Relaxed structures: In0.5Ga0.5Sb/In0.25Al0.25Ga0.5As0.5Sb0.5 on GaSb(001)

Each layer is strained to the substrate's lattice, and an alloy is one quasirandom cell.

Bulk In0.25Al0.25Ga0.5As0.5Sb0.5, strained in its (001) plane (4 Al, 8 As, 8 Ga, 4 In and 8 Sb atoms), relaxed in r2SCAN+rVV10:
32
Lattice="8.6394 0 0 0 8.6394 0 0 0 11.7522" pbc="T T T"
Al 0.057 0.122 0.592
Al 8.573 4.221 0.704
In 4.247 8.606 0.717
Ga 4.39 4.329 0.806
As 6.514 4.27 2.089
Sb 6.594 0.033 2.166
Sb 2.139 4.301 2.279
Sb 2.027 0.03 2.379
In 6.604 6.352 3.689
In 6.491 2.272 3.809
Ga 2.025 6.455 3.806
Al 2.147 2.193 3.945
Sb 4.251 6.464 5.231
As 0.057 2.197 5.312
As 4.267 2.197 5.296
As 0.065 6.439 5.287
Al 8.579 8.627 6.548
Ga 4.385 0.091 6.64
Ga 0.031 4.328 6.639
Ga 4.281 4.251 6.714
As 6.513 4.381 7.924
As 6.512 8.574 7.937
As 2.116 4.288 8.038
Sb 2.143 0.022 8.083
Ga 6.509 6.457 9.309
In 6.591 2.172 9.411
Ga 2.142 6.341 9.424
Ga 2.047 2.29 9.514
Sb 4.249 2.271 10.947
Sb 4.349 6.352 10.859
Sb 8.622 6.455 10.937
As 0.076 2.209 11.004

A superlattice of the two layers (7 Al, 12 As, 22 Ga, 19 In and 36 Sb atoms), relaxed in r2SCAN:
96
Lattice="8.6394 0 0 0 8.6394 0 0 0 37.1904" pbc="T T T"
In -0.001 0.002 0.786
Ga 4.325 0.082 0.798
Ga 0.021 4.326 0.804
Ga 4.306 4.253 0.829
Sb 2.158 4.308 2.331
Sb 6.486 4.371 2.328
Sb 2.264 0.028 2.398
Sb 6.381 8.591 2.431
Ga 6.435 6.443 3.965
In 2.195 2.196 4.113
In 6.464 2.2 4.073
In 2.209 6.461 4.068
Sb 8.516 6.481 5.577
Sb 4.453 6.389 5.71
Sb 8.638 2.15 5.775
Sb 4.342 2.269 5.862
Ga 4.38 4.377 7.407
In 8.603 4.379 7.404
In 4.37 8.601 7.404
In 8.586 8.571 7.415
Sb 2.271 4.433 8.97
Sb 6.389 4.329 9.102
Sb 2.165 8.53 9.082
Sb 6.471 0.002 9.211
In 2.207 2.196 10.643
Ga 6.441 2.195 10.673
Ga 2.209 6.444 10.654
Ga 6.448 6.454 10.666
Sb 0.008 6.397 12.112
Sb 8.548 2.259 12.218
Sb 4.331 6.48 12.24
Sb 4.421 2.152 12.356
Ga 4.369 4.36 13.812
Ga 8.587 4.368 13.763
Ga 4.367 8.591 13.84
In 8.62 8.611 13.804
Sb 2.138 4.333 15.209
Sb 6.501 4.43 15.382
Sb 2.258 8.634 15.393
Sb 6.409 8.521 15.497
In 2.174 2.239 17.015
In 6.473 2.19 17.039
In 2.146 6.406 17.044
Ga 6.491 6.437 17.099
Sb 4.39 6.336 18.677
Sb 8.568 6.451 18.736
Sb 0.013 2.182 18.752
Sb 4.312 2.281 18.764
Al 0.02 0.007 20.235
Al 8.553 4.305 20.325
In 4.262 8.602 20.271
Ga 4.383 4.334 20.387
As 6.493 4.29 21.697
Sb 6.562 0.01 21.792
Sb 2.136 4.31 21.867
Sb 2.042 0.01 21.951
In 6.572 6.345 23.322
In 6.487 2.273 23.394
Ga 2.034 6.453 23.405
Al 2.137 2.186 23.51
As 0.056 2.194 24.886
As 4.254 2.197 24.868
As 0.063 6.436 24.873
Sb 4.232 6.462 24.855
Al 8.578 8.628 26.123
Ga 4.376 0.102 26.23
Ga 0.026 4.322 26.221
Ga 4.271 4.239 26.302
As 6.508 4.371 27.505
As 6.513 8.577 27.508
As 2.108 4.28 27.622
Sb 2.133 0.026 27.663
Ga 6.507 6.459 28.873
In 6.587 2.164 28.993
Ga 2.136 6.34 28.994
Ga 2.039 2.287 29.095
Sb 4.347 6.361 30.42
Sb 4.243 2.259 30.519
Sb 8.618 6.454 30.507
As 0.071 2.207 30.581
Al 0.062 0.121 31.912
Al 8.569 4.22 32.024
Ga 4.398 4.332 32.1
In 4.233 8.6 32.055
As 6.504 4.267 33.4
Sb 6.599 0.033 33.475
Sb 2.155 4.303 33.567
Sb 2.011 0.028 33.72
In 6.601 6.354 34.991
In 6.476 2.265 35.119
Ga 2.035 6.431 35.118
Al 2.161 2.219 35.25
Sb 4.259 6.471 36.546
As 4.262 2.185 36.621
As 0.062 2.293 36.583
As 0.065 6.357 36.576
